Relaxed structures from a DFT study of a free-standing (010) film of 6 cation layers cut from monoclinic (P21/c) HfO2; with 1 NH3 taken up on each face per 26 Å² cell

They can include metastable forms, forms that only their symmetry keeps from distorting, and reference structures, such as a clean host or a free molecule. Many lattices were held, and may come from another functional. Learned potentials proposed many of the starting structures, and made any amorphous part.

A film (6 H, 12 Hf, 2 N and 24 O atoms), relaxed in r2SCAN+rVV10:
44
Lattice="5.0868 0 0 0.8486 5.1799 0 0 0 31.4" pbc="T T F"
H 2.958 2.941 7.007
H 3.823 1.633 7.459
N 3.239 2.384 7.806
H 1.516 4.062 8.096
O 2.995 5.014 8.171
O 0.81 3.401 8.286
Hf 1.679 1.529 9.105
Hf 4.134 3.753 9.334
O 4.879 1.652 9.85
O 2.694 2.722 10.528
O 2.301 0.156 10.602
O 5.415 4.3 10.963
Hf 3.892 1.083 11.585
Hf 2.069 4.121 12.031
O 0.535 0.867 12.612
O 3.23 2.509 13.032
O 3.669 5.103 13.184
O 0.957 3.453 13.606
Hf 1.679 1.522 14.193
Hf 4.289 3.675 14.62
O 4.994 1.73 15.2
O 2.293 0.102 15.672
O 2.717 2.692 15.728
O 5.418 4.32 16.2
Hf 3.865 1.085 16.781
Hf 2.104 4.111 17.207
O 0.533 0.863 17.794
O 3.245 2.512 18.216
O 3.654 5.099 18.368
O 0.96 3.457 18.788
Hf 1.646 1.53 19.369
Hf 4.317 3.672 19.815
O 4.991 1.709 20.437
O 2.725 2.745 20.798
O 2.271 0.132 20.872
O 5.304 4.241 21.55
Hf 3.71 1.162 22.066
Hf 2.104 4.118 22.295
O 0.386 0.81 23.114
O 2.572 2.423 23.229
H 1.092 1.471 23.304
N 3.664 4.974 23.594
H 4.248 4.222 23.941
H 2.534 0.35 24.393
